Relaxed structures from a DFT study of these cases:
- the reaction Ni* + Cl* + CH3OH(g) → Ni(OCH3)* + HCl(g) at a top Ni atom (originally bonded to 5 Cl) on NiCl2(10-14)
- the reaction Ni(OCH3)* + Cl* → Ni vacancy + NiCl(OCH3)(g) at a top Ni atom (originally bonded to 5 Cl) on NiCl2(10-14)
- the reaction Ni* + 2 Cl* → Ni vacancy + NiCl2(g) at a top Ni atom (originally bonded to 5 Cl) on NiCl2(10-14)
- the reaction Ni* + 2 Cl* + CH3OH(g) → Ni vacancy + NiCl(OCH3)(g) + HCl(g) at a top Ni atom (originally bonded to 5 Cl) on NiCl2(10-14)
- the etch reaction NiCl2(s) + CH3OH(g) → NiCl(OCH3)(g) + HCl(g) of bulk NiCl2 (R-3m)
- a top Ni atom (originally bonded to 5 Cl) carrying 1 OCH3 (the surface has 1 Cl fewer) on NiCl2(10-14)

They can include metastable forms and reference structures, such as a clean host or a free molecule. Learned potentials proposed many of the starting structures, and made any amorphous part.

A slab (1 C, 47 Cl, 3 H, 24 Ni and 1 O atoms, net moment 48 μB), relaxed in r2SCAN+rVV10 with the first 18 atoms held:
76
Lattice="12.4831 0 0 -4.6805 11.5724 0 0 0 27.5" pbc="T T F"
Cl 9.55 1.821 6
Cl 6.689 3.749 6
Cl 3.828 5.678 6
Cl 0.968 7.607 6
Cl -1.893 9.536 6
Cl 7.73 11.464 6
Cl 4.924 1.132 6.312
Cl 2.064 3.06 6.312
Cl -0.797 4.989 6.312
Cl 8.825 6.918 6.312
Cl 5.965 8.847 6.312
Cl 3.104 10.775 6.312
Ni 7.295 1.563 6.384
Ni 4.435 3.492 6.384
Ni 1.574 5.42 6.384
Ni -1.287 7.349 6.384
Ni 8.336 9.278 6.384
Ni 5.475 11.207 6.384
Ni 4.864 1.048 8.72
Cl 7.222 1.454 8.696
Cl -0.345 2.574 8.743
Ni 2 2.978 8.718
Cl 4.355 3.389 8.698
Cl 9.275 4.499 8.74
Ni -0.869 4.901 8.723
Cl 1.491 5.318 8.705
Cl 6.416 6.432 8.743
Ni 8.771 6.818 8.723
Cl -1.358 7.243 8.706
Ni 5.913 8.758 8.718
Cl 8.273 9.162 8.705
Ni 3.049 10.689 8.72
Cl 5.41 11.094 8.698
Cl 2.516 0.647 8.768
Cl 3.558 8.361 8.767
Cl 0.697 10.29 8.774
Cl 4.826 1.005 11.109
Cl 9.729 2.03 11.08
Ni -0.407 2.507 11.125
Cl 1.947 2.929 11.108
Cl 6.816 3.994 11.08
Cl -0.947 4.822 11.125
Ni 6.375 6.347 11.124
Cl 8.723 6.714 11.124
Cl 5.886 8.688 11.108
Cl 3.022 10.636 11.109
Cl 0.124 0.176 11.186
Ni 2.476 0.608 11.158
Ni 9.177 4.354 11.158
Cl 4.015 5.967 11.185
Cl 1.171 7.911 11.225
Ni 3.535 8.309 11.158
Cl -1.688 9.838 11.225
Ni 0.671 10.253 11.165
O 8.946 4.014 13.165
Ni 9.585 2.041 13.383
Ni 6.877 3.867 13.384
Ni 0.034 0.123 13.503
Cl -0.514 2.49 13.528
Ni 4.002 5.864 13.502
Cl 6.401 6.243 13.526
Ni 1.169 7.867 13.546
Ni -1.728 9.82 13.546
Cl 2.413 0.58 13.571
Cl 3.535 8.241 13.571
Cl 0.66 10.236 13.569
Cl 7.385 1.699 13.892
Cl 4.602 3.686 13.876
H -1.843 4.942 13.933
Cl 1.74 5.662 13.932
H 9.169 5.932 13.941
Cl 8.497 9.522 13.932
Cl 5.59 11.436 13.876
Cl -1.071 7.669 14.029
C 9.561 4.925 14.088
H 9.351 4.604 15.114

A slab (1 C, 47 Cl, 3 H, 24 Ni and 1 O atoms, net moment 48 μB), relaxed in r2SCAN+rVV10 with the first 18 atoms held:
76
Lattice="12.4831 0 0 -4.6805 11.5724 0 0 0 27.5" pbc="T T F"
Cl 9.55 1.821 6
Cl 6.689 3.749 6
Cl 3.828 5.678 6
Cl 0.968 7.607 6
Cl -1.893 9.536 6
Cl 7.73 11.464 6
Cl 4.924 1.132 6.312
Cl 2.064 3.06 6.312
Cl -0.797 4.989 6.312
Cl 8.825 6.918 6.312
Cl 5.965 8.847 6.312
Cl 3.104 10.775 6.312
Ni 7.295 1.563 6.384
Ni 4.435 3.492 6.384
Ni 1.574 5.42 6.384
Ni -1.287 7.349 6.384
Ni 8.336 9.278 6.384
Ni 5.475 11.207 6.384
Cl 2.516 0.645 8.742
Ni 4.861 1.049 8.718
Cl 7.216 1.46 8.697
Cl -0.347 2.572 8.743
Ni 1.991 2.972 8.722
Cl 4.352 3.389 8.705
Cl 9.277 4.504 8.743
Ni -0.852 4.89 8.723
Cl 1.502 5.314 8.706
Ni 8.773 6.829 8.719
Cl -1.35 7.235 8.706
Ni 5.91 8.76 8.72
Cl 8.271 9.166 8.698
Ni 3.044 10.692 8.72
Cl 5.402 11.097 8.696
Cl 6.418 6.431 8.767
Cl 3.557 8.361 8.774
Cl 0.695 10.29 8.767
Cl 0.106 0.105 11.081
Ni 2.453 0.574 11.123
Cl 4.807 0.998 11.107
Cl 9.68 2.067 11.082
Cl 1.917 2.889 11.124
Ni 9.237 4.419 11.125
Cl -0.899 4.789 11.126
Cl 8.746 6.76 11.109
Cl 5.884 8.708 11.109
Cl 3.006 10.647 11.109
Ni -0.442 2.429 11.161
Cl 6.877 4.038 11.185
Cl 4.03 5.98 11.225
Ni 6.395 6.38 11.158
Cl 1.173 7.908 11.225
Ni 3.532 8.324 11.166
Cl -1.696 9.817 11.184
Ni 0.656 10.249 11.157
O -0.671 2.087 13.168
Ni -0.035 0.117 13.387
Ni 9.74 1.939 13.386
Cl 2.349 0.559 13.526
Ni 6.861 3.935 13.503
Cl 9.261 4.316 13.527
Ni 4.027 5.936 13.546
Ni 1.13 7.891 13.546
Ni -1.789 9.77 13.502
Cl 6.393 6.312 13.571
Cl 3.52 8.306 13.569
Cl 0.595 10.224 13.569
Cl 7.463 1.758 13.876
H 1.024 3.017 13.938
Cl 4.598 3.731 13.93
H -0.451 4.003 13.943
Cl -1.128 7.596 13.932
Cl 8.45 9.514 13.878
Cl 5.566 11.346 13.894
Cl 1.786 5.738 14.03
C -0.055 2.998 14.092
H -0.267 2.677 15.118

A slab (1 C, 47 Cl, 3 H, 24 Ni and 1 O atoms, net moment 48 μB), relaxed in r2SCAN+rVV10 with the first 18 atoms held:
76
Lattice="12.4831 0 0 -4.6805 11.5724 0 0 0 27.5" pbc="T T F"
Cl 9.55 1.821 6
Cl 6.689 3.749 6
Cl 3.828 5.678 6
Cl 0.968 7.607 6
Cl -1.893 9.536 6
Cl 7.73 11.464 6
Cl 4.924 1.132 6.312
Cl 2.064 3.06 6.312
Cl -0.797 4.989 6.312
Cl 8.825 6.918 6.312
Cl 5.965 8.847 6.312
Cl 3.104 10.775 6.312
Ni 7.295 1.563 6.384
Ni 4.435 3.492 6.384
Ni 1.574 5.42 6.384
Ni -1.287 7.349 6.384
Ni 8.336 9.278 6.384
Ni 5.475 11.207 6.384
Ni 4.864 1.048 8.72
Cl 7.222 1.453 8.696
Cl -0.345 2.574 8.744
Ni 2 2.977 8.717
Cl 4.354 3.388 8.697
Cl 9.275 4.5 8.741
Ni -0.869 4.901 8.723
Cl 1.492 5.318 8.705
Cl 6.418 6.433 8.742
Ni 8.771 6.818 8.723
Cl -1.358 7.243 8.707
Ni 5.913 8.758 8.719
Cl 8.273 9.163 8.705
Ni 3.049 10.689 8.72
Cl 5.41 11.094 8.698
Cl 2.515 0.645 8.767
Cl 3.559 8.361 8.768
Cl 0.696 10.29 8.774
Cl 4.825 1.003 11.109
Cl 9.728 2.033 11.082
Ni -0.408 2.505 11.125
Cl 1.947 2.927 11.107
Cl 6.816 3.995 11.082
Cl -0.946 4.82 11.124
Ni 6.377 6.348 11.123
Cl 8.724 6.717 11.125
Cl 5.887 8.689 11.108
Cl 3.023 10.638 11.109
Cl 0.125 0.174 11.185
Ni 2.476 0.605 11.157
Ni 9.178 4.357 11.16
Cl 4.017 5.968 11.187
Cl 1.173 7.909 11.227
Ni 3.536 8.31 11.159
Cl -1.688 9.837 11.226
Ni 0.672 10.252 11.166
O 8.943 4.017 13.167
Ni 9.586 2.044 13.385
Ni 6.878 3.866 13.385
Ni 0.034 0.123 13.503
Cl -0.514 2.49 13.527
Ni 4.009 5.863 13.505
Cl 6.403 6.246 13.526
Ni 1.172 7.866 13.548
Ni -1.726 9.819 13.548
Cl 2.414 0.58 13.57
Cl 3.537 8.241 13.572
Cl 0.661 10.237 13.569
Cl 7.388 1.699 13.895
Cl 4.603 3.684 13.878
H -1.846 4.942 13.941
Cl 1.746 5.662 13.934
H 9.17 5.938 13.934
Cl 8.498 9.522 13.932
Cl 5.592 11.438 13.877
Cl -1.068 7.669 14.033
C 9.557 4.931 14.09
H 9.339 4.617 15.116

A slab (1 C, 47 Cl, 3 H, 24 Ni and 1 O atoms, net moment 48 μB), relaxed in r2SCAN+rVV10 with the first 18 atoms held:
76
Lattice="12.4831 0 0 -4.6805 11.5724 0 0 0 27.5" pbc="T T F"
Cl 9.55 1.821 6
Cl 6.689 3.749 6
Cl 3.828 5.678 6
Cl 0.968 7.607 6
Cl -1.893 9.536 6
Cl 7.73 11.464 6
Cl 4.924 1.132 6.312
Cl 2.064 3.06 6.312
Cl -0.797 4.989 6.312
Cl 8.825 6.918 6.312
Cl 5.965 8.847 6.312
Cl 3.104 10.775 6.312
Ni 7.295 1.563 6.384
Ni 4.435 3.492 6.384
Ni 1.574 5.42 6.384
Ni -1.287 7.349 6.384
Ni 8.336 9.278 6.384
Ni 5.475 11.207 6.384
Ni 4.865 1.043 8.723
Cl 7.226 1.448 8.702
Ni 2.014 2.981 8.719
Cl 4.377 3.385 8.697
Ni -0.852 4.913 8.72
Cl 1.509 5.324 8.696
Ni 8.765 6.832 8.725
Cl -1.364 7.253 8.698
Cl 3.549 8.347 8.748
Ni 5.901 8.753 8.717
Cl 8.257 9.173 8.704
Ni 3.038 10.678 8.712
Cl 5.398 11.095 8.705
Cl 2.515 0.651 8.775
Cl -0.337 2.587 8.773
Cl 9.283 4.505 8.776
Cl 6.418 6.422 8.764
Cl 0.684 10.284 8.756
Cl 4.837 0.976 11.114
Cl 2.007 2.944 11.1
Cl -0.885 4.891 11.102
Cl 8.718 6.779 11.117
Ni 3.49 8.261 11.133
Cl 5.843 8.681 11.111
Ni 0.631 10.216 11.149
Cl 2.983 10.599 11.099
Cl 0.118 0.228 11.245
Ni 2.48 0.609 11.174
Ni -0.344 2.573 11.168
Cl 6.906 4.016 11.202
Ni 9.258 4.455 11.176
Cl 4.018 5.928 11.167
Ni 6.376 6.352 11.157
Cl 1.129 7.872 11.164
Cl -1.729 9.833 11.198
Cl 9.793 2.122 11.254
H 4.77 10.552 13.111
Ni 6.873 3.912 13.523
Ni 3.942 5.803 13.483
Ni 1.043 7.756 13.481
Ni -1.808 9.763 13.519
Ni 0.045 0.264 13.578
Cl 2.467 0.55 13.578
Ni 9.86 2.074 13.59
Cl -0.297 2.638 13.558
Cl 9.212 4.424 13.58
Cl 6.309 6.278 13.564
Cl 3.417 8.155 13.55
Cl 0.594 10.128 13.558
Cl 4.606 3.633 13.889
Cl 1.674 5.566 13.861
Cl -1.216 7.559 13.887
Cl 8.408 9.596 13.949
Cl 7.576 1.748 13.956
O 10.653 0.367 14.063
C 5.159 10.776 14.105
H 5.745 9.922 14.453
H 4.317 10.932 14.783

A molecule (1 C, 1 Cl, 3 H, 1 Ni and 1 O atoms, net moment 2 μB), relaxed in r2SCAN+rVV10:
7
pbc="F F F"
Ni 1.011 -0.638 1.382
Cl 2.54 -1.605 2.32
O -0.178 0.112 0.442
C -0.727 0.46 -0.787
H -0.109 0.09 -1.611
H -1.731 0.033 -0.88
H -0.805 1.548 -0.866

A molecule (1 C, 1 Cl, 3 H, 1 Ni and 1 O atoms), relaxed in r2SCAN+rVV10:
7
pbc="F F F"
Ni 0.638 -1.16 -1.227
Cl 1.338 -0.099 -2.786
O -0.536 -0.748 -0.09
C -0.367 0.296 0.832
H -1.082 0.114 1.643
H -0.63 1.254 0.371
H 0.639 0.343 1.257
